Relaxed structures from a DFT study of the gas-phase reaction SiCl3(CH2CH2CH3) + SiH3OH → SiCl2(OSiH3)(CH2CH2CH3) + HCl; second reactant: a molecular model of a lone silanol, in its smallest model, surface modeled: silica

They can include metastable forms and fragments. Learned potentials proposed many of the starting structures.

A free molecule (3 C, 2 Cl, 10 H, 1 O and 2 Si atoms, singlet), relaxed in ωB97X-D3(BJ):
18
pbc="F F F"
C 1.593 -2.632 -1.056
H 0.725 -3.299 -1.185
H 2.058 -2.875 -0.086
H 2.321 -2.869 -1.848
C 1.17 -1.165 -1.11
H 0.737 -0.94 -2.1
H 2.059 -0.518 -1.015
C 0.157 -0.798 -0.018
H -0.75 -1.423 -0.1
H 0.578 -0.989 0.986
Si -0.394 0.959 -0.049
Cl 1.203 2.227 0.165
Cl -1.267 1.405 -1.846
O -1.448 1.266 1.138
Si -2.05 2.621 1.868
H -1.154 3.019 2.981
H -3.393 2.287 2.395
H -2.146 3.725 0.881
